Relaxed crystal structures

Ac4NiMn3O12 (R-3), relaxed in HSE06:
{"group": "R-3", "cell": {"a": 5.592, "c": 27.158}, "sites": [["Ac", "6c", 0, 0, 0.1234], ["Ac", "6c", 0, 0, 0.3735], ["Ni", "3a", 0, 0, 0], ["Mn", "3b", 0, 0, 0.5], ["Mn", "6c", 0, 0, 0.2502], ["O", "18f", 0.3448, 0.2092, 0.0428], ["O", "18f", 0.3486, 0.2095, 0.5434]]}

Ac6NiMn5O18 (P-3), relaxed in r2SCAN+U:
{"group": "P-3", "cell": {"a": 5.62, "c": 13.667}, "sites": [["Ac", "2c", 0, 0, 0.2461], ["Ac", "2d", "1/3", "2/3", 0.0799], ["Ac", "2d", "1/3", "2/3", 0.5836], ["Ni", "1a", 0, 0, 0], ["Mn", "1b", 0, 0, 0.5], ["Mn", "2d", "1/3", "2/3", 0.3327], ["Mn", "2d", "1/3", "2/3", 0.834], ["O", "6g", 0.3416, 0.2057, 0.0852], ["O", "6g", 0.99, 0.4627, 0.2478], ["O", "6g", 0.6738, 0.87, 0.4182]]}

Ac4NiMn3O12 (P4/m), relaxed in r2SCAN+U:
{"group": "P4/m", "cell": {"a": 5.581, "c": 7.941}, "sites": [["Ni", "1a", 0, 0, 0], ["Mn", "1b", 0, 0, 0.5], ["Mn", "1c", 0.5, 0.5, 0], ["Mn", "1d", 0.5, 0.5, 0.5], ["Ac", "4i", 0, 0.5, 0.2472], ["O", "2g", 0, 0, 0.2576], ["O", "2h", 0.5, 0.5, 0.25], ["O", "4j", 0.2341, 0.2808, 0], ["O", "4k", 0.2222, 0.72, 0.5]]}

Ac4NiMn3O12 (R-3c), relaxed in r2SCAN+U:
{"group": "R-3c", "cell": {"a": 11.209, "c": 13.645}, "sites": [["Ac", "6a", 0, 0, 0.25], ["Ac", "18e", 0.4991, 0, 0.25], ["Ni", "6b", 0, 0, 0], ["Mn", "18d", 0.5, 0, 0], ["O", "36f", 0.172, 0.1009, 0.0858], ["O", "18e", 0.235, 0, 0.25], ["O", "18e", 0.7349, 0, 0.25]]}
